Relaxed surfaces of Pt3Ga7 (Im-3m)

Miller indices refer to the conventional cell with roughly a = 8.8 Å. A slab's termination, or an adsorbate's site, needn't be the most stable one. Unless it was free, the lattice is the bulk crystal's, which may come from another functional.

A (111) slab (56 Ga and 24 Pt atoms), relaxed in r2SCAN:
80
Lattice="12.4412 0 0 6.2206 10.7744 0 0 0 24.3037" pbc="T T F"
Ga 0 0 7.744
Pt 2.197 1.269 8.064
Pt 10.244 1.269 8.064
Ga 12.441 4.967 8.074
Pt 6.221 8.237 8.064
Ga 10.522 8.291 8.074
Ga 14.36 8.291 8.074
Ga 4.561 0.693 8.343
Ga 7.88 0.693 8.343
Ga 2.881 3.603 8.343
Ga 9.561 3.603 8.343
Ga 4.54 6.478 8.343
Ga 7.901 6.478 8.343
Ga 12.441 2.498 8.598
Ga 8.384 9.525 8.598
Ga 16.499 9.525 8.598
Pt 10.342 5.971 8.887
Pt 14.541 5.971 8.887
Pt 12.441 9.607 8.887
Ga 6.221 3.591 9.801
Ga 12.441 7.183 9.751
Pt 6.221 1.143 10.409
Pt 4.1 4.816 10.409
Pt 8.341 4.816 10.409
Ga 2.072 1.196 10.552
Ga 10.369 1.196 10.552
Ga 6.221 8.382 10.552
Ga 10.885 4.492 10.936
Ga 13.997 4.492 10.936
Ga 9.333 7.181 10.936
Ga 15.55 7.181 10.936
Ga 10.889 9.876 10.936
Ga 13.994 9.876 10.936
Ga 4.186 2.417 11.324
Ga 8.255 2.417 11.324
Pt 12.441 2.472 11.259
Ga 6.221 5.941 11.324
Pt 8.361 9.539 11.259
Pt 16.521 9.539 11.259
Ga 0 0 12.027
Ga 12.441 7.183 12.277
Ga 6.221 1.242 12.979
Pt 12.441 4.711 13.044
Ga 4.186 4.766 12.979
Ga 8.255 4.766 12.979
Pt 10.301 8.419 13.044
Pt 14.582 8.419 13.044
Ga 3.109 0.002 13.368
Ga 9.333 0.002 13.368
Ga 1.556 2.691 13.368
Ga 10.885 2.691 13.368
Ga 4.668 8.081 13.368
Ga 7.773 8.081 13.368
Ga 10.369 5.987 13.752
Ga 14.513 5.987 13.752
Ga 12.441 9.576 13.752
Pt 4.1 2.367 13.895
Pt 8.341 2.367 13.895
Pt 6.221 6.04 13.895
Ga 6.221 3.591 14.502
Ga 0 0 14.553
Pt 2.1 1.212 15.416
Pt 10.342 1.212 15.416
Pt 6.221 8.35 15.416
Ga 12.441 4.685 15.705
Ga 10.278 8.432 15.705
Ga 14.604 8.432 15.705
Ga 4.54 0.705 15.96
Ga 7.901 0.705 15.96
Ga 2.881 3.58 15.96
Ga 9.561 3.58 15.96
Ga 4.561 6.49 15.96
Ga 7.88 6.49 15.96
Ga 12.441 2.216 16.23
Pt 10.244 5.914 16.239
Pt 14.639 5.914 16.239
Ga 8.139 9.667 16.23
Pt 12.441 9.72 16.239
Ga 16.743 9.667 16.23
Ga 12.441 7.183 16.559

A (211) slab (42 Ga and 18 Pt atoms), relaxed in r2SCAN:
60
Lattice="7.6187 0 0 0 12.4412 0 0 0 24.9944" pbc="T T F"
Ga 3.113 12.33 7.143
Ga 0.742 2.449 7.506
Ga 3.978 4.475 8.053
Ga 3.906 7.787 8.084
Ga 5.907 1.841 8.258
Pt 3.382 2.006 8.333
Pt 5.754 6.154 8.372
Pt 3.388 10.297 8.435
Ga 5.83 10.409 8.513
Ga 0.668 6.145 8.648
Ga 0.956 10.666 9.004
Pt 1.77 4.017 9.432
Ga 6.809 8.248 9.414
Pt 1.773 8.271 9.44
Ga 6.771 4.039 9.451
Pt 6.856 12.389 9.626
Ga 4.271 12.409 9.686
Ga 1.464 1.233 9.871
Ga 2.573 6.156 10.619
Ga 3.776 3.116 10.731
Ga 5.106 6.216 10.788
Ga 3.734 9.365 10.773
Ga 6.325 1.563 11.551
Ga 6.468 10.848 11.647
Ga 0.844 4.121 11.817
Ga 0.868 8.266 11.838
Pt 5.901 4.073 11.881
Pt 5.905 8.362 11.871
Pt 0.76 0.049 11.996
Ga 3.299 0.005 12.039
Pt 1.779 6.172 12.999
Ga 6.859 6.216 12.955
Pt 4.258 2.147 13.114
Pt 4.254 10.3 13.124
Ga 1.696 2.099 13.177
Ga 1.671 10.396 13.156
Ga 3.69 7.814 13.348
Ga 3.833 4.658 13.443
Ga 5.052 0.005 14.206
Ga 6.424 9.297 14.221
Ga 6.382 3.104 14.263
Ga 7.585 0.064 14.375
Ga 1.076 4.988 15.124
Ga 5.887 6.253 15.308
Pt 3.302 6.273 15.368
Ga 3.387 2.181 15.544
Pt 0.77 2.203 15.563
Pt 0.766 10.391 15.554
Ga 3.349 10.414 15.58
Ga 1.584 7.996 15.99
Ga 1.871 0.076 16.347
Ga 4.328 8.253 16.482
Pt 4.404 0.066 16.623
Pt 6.771 8.365 16.56
Pt 6.776 4.215 16.662
Ga 4.251 4.38 16.736
Ga 6.18 1.746 16.941
Ga 6.252 10.875 16.911
Ga 1.798 3.772 17.488
Ga 7.045 6.331 17.851

A (110) slab (28 Ga and 12 Pt atoms), relaxed in r2SCAN:
40
Lattice="7.6187 0 0 -2.5396 7.1829 0 0 0 26.6612" pbc="T T F"
Ga 3.809 0 7.319
Pt 4.197 2.226 8.204
Pt 0.882 4.957 8.204
Ga 1.722 2.546 8.315
Ga 3.358 4.637 8.315
Ga 6.306 1.065 8.761
Ga -1.227 6.118 8.761
Pt 0.803 1.142 10.195
Ga -0.003 3.62 10.208
Ga 5.082 3.563 10.208
Pt 4.277 6.041 10.195
Ga 3.337 1.173 10.345
Ga 1.742 6.01 10.345
Ga 6.369 0.895 11.792
Ga -1.29 6.288 11.792
Ga 1.69 2.414 12.27
Ga 3.389 4.769 12.27
Pt 4.272 2.383 12.353
Pt 0.807 4.8 12.353
Ga 3.809 0 13.332
Ga -1.27 3.591 13.329
Pt 5.886 1.209 14.308
Pt -0.807 5.974 14.308
Ga 0.849 1.177 14.392
Ga 4.23 6.006 14.392
Ga 3.789 2.697 14.869
Ga 1.29 4.486 14.869
Ga -0.798 2.418 16.316
Ga 5.877 4.765 16.316
Ga 5.077 0.029 16.453
Pt 1.737 2.45 16.466
Pt 3.342 4.733 16.466
Ga 0.003 7.154 16.453
Ga 3.852 2.526 17.9
Ga 1.227 4.657 17.9
Ga 0.818 1.046 18.346
Ga 4.261 6.137 18.346
Pt 5.961 1.365 18.457
Pt -0.882 5.818 18.457
Ga -1.27 3.591 19.343

A (321) slab (70 Ga and 30 Pt atoms), relaxed in r2SCAN with the first 40 atoms held:
100
Lattice="7.6187 0 0 -2.5396 19.0043 0 0 0 26.619" pbc="T T F"
Ga 5.913 0.426 11.593
Ga 4.245 13.089 11.628
Pt -0.807 13.175 11.598
Pt 3.346 0.495 11.653
Ga 3.809 3.054 11.812
Ga 1.27 7.805 11.812
Pt 5.886 4.535 12.345
Ga 0.834 4.518 12.435
Ga 3.809 6.109 12.4
Ga -0.037 10.86 12.4
Ga 2.577 10.86 12.4
Ga -1.27 15.611 12.4
Ga 1.705 17.201 12.366
Pt 4.272 17.184 12.455
Ga 1.27 13.914 12.988
Ga -1.27 18.665 12.988
Pt 1.733 2.22 13.147
Ga 6.785 2.289 13.207
Pt 3.346 8.544 13.202
Ga 5.913 8.63 13.172
Pt 1.733 6.388 13.949
Ga 5.913 12.643 13.945
Ga -0.834 6.302 13.979
Pt 3.346 12.712 14.004
Ga 3.809 1.018 14.164
Ga 3.809 15.271 14.164
Ga 4.245 10.414 14.717
Pt -1.733 16.753 14.696
Ga 2.502 4.072 14.751
Ga 5.116 4.072 14.751
Ga 1.27 8.823 14.751
Pt -0.807 10.396 14.807
Ga 0.834 16.735 14.786
Ga 3.809 18.326 14.751
Ga 3.809 7.127 15.339
Ga 1.27 11.878 15.339
Ga 0.834 1.843 15.524
Pt 1.733 14.437 15.498
Pt 5.886 1.757 15.553
Ga -0.834 14.506 15.558
Ga -1.301 16.712 7.326
Ga 0.546 5.361 7.708
Ga 1.439 0.729 7.81
Pt 0.727 17.995 7.799
Ga 3.309 17.983 7.943
Pt 4.374 15.697 8.438
Ga 5.815 7.921 8.546
Ga 3.746 13.319 8.534
Ga 1.816 15.849 8.536
Pt 0.859 3.093 8.568
Ga 3.312 3.154 8.671
Ga 4.298 0.844 9.227
Pt 6.866 0.894 9.216
Ga 3.383 7.104 9.215
Ga 6.069 3.354 9.265
Pt 0.835 7.232 9.282
Ga 1.473 9.685 9.479
Ga -1.31 14.657 9.564
Pt 3.242 11.37 9.944
Pt 4.301 4.933 10.113
Ga 1.751 4.957 10.13
Ga 5.07 17.623 10.085
Ga 5.777 11.238 10.249
Ga 1.267 12.808 10.182
Ga -0.012 17.631 10.172
Ga 6.502 6.209 10.583
Ga 1.167 1.713 10.7
Pt -0.781 9.002 10.781
Ga 4.21 9.073 10.802
Pt 0.835 15.314 10.803
Ga 3.403 15.376 10.885
Ga -0.835 18.576 16.233
Pt 1.732 18.594 16.345
Ga 0.851 5.93 16.357
Pt 5.852 5.943 16.358
Ga 6.215 8.667 16.527
Ga 3.913 13.194 16.451
Ga 6.946 3.714 16.812
Ga 3.731 2.064 17.017
Ga 3.339 9.939 17.015
Pt 0.785 9.982 17.042
Ga 2.561 16.279 17.049
Pt 1.855 3.649 17.081
Ga 5.076 16.282 17.058
Ga 6.466 0.324 17.673
Ga 3.655 5.233 17.693
Ga -0.987 11.555 17.844
Pt 4.26 7.693 17.896
Pt -1.764 14.032 17.923
Ga 0.783 13.972 17.857
Ga 1.714 7.824 17.974
Ga 1.801 11.711 18.513
Pt -1.714 18.123 18.539
Ga -0.739 7.054 18.638
Pt 4.247 11.81 18.578
Ga 0.785 17.954 18.571
Ga 3.685 14.199 19.336
Pt 1.718 15.738 19.341
Ga -0.802 15.893 19.259
Ga 4.577 9.556 19.459
